Relaxed structures from a DFT study of gaseous GaMe2I; name: iododimethylgallium

They can include metastable forms and fragments. An ion may have rearranged or come apart. Learned potentials proposed many of the starting structures.

The cation of GaMe2I (2 C, 1 Ga, 6 H and 1 I atoms, charge +1, doublet), relaxed in ωB97X-D3(BJ):
10
pbc="F F F"
Ga -0.049 -0.048 -0.083
C 1.696 -0.866 -0.109
H 2.197 -0.656 -1.057
H 1.606 -1.948 0.008
H 2.3 -0.469 0.708
C -1.416 1.131 0.592
H -1.038 1.671 1.462
H -1.706 1.85 -0.176
H -2.297 0.556 0.886
I -1.292 -1.222 -2.231

The anion of GaMe2I (2 C, 1 Ga, 6 H and 1 I atoms, charge -1, doublet), relaxed in ωB97X-D3(BJ):
10
pbc="F F F"
Ga 0.009 -0.637 0.684
C -1.664 -0.229 -0.379
H -2.346 -1.083 -0.391
H -1.387 0.003 -1.414
H -2.193 0.634 0.042
C 1.423 0.803 0.545
H 1.083 1.73 1.021
H 1.627 1.009 -0.512
H 2.357 0.491 1.02
I 1.091 -2.722 -0.614
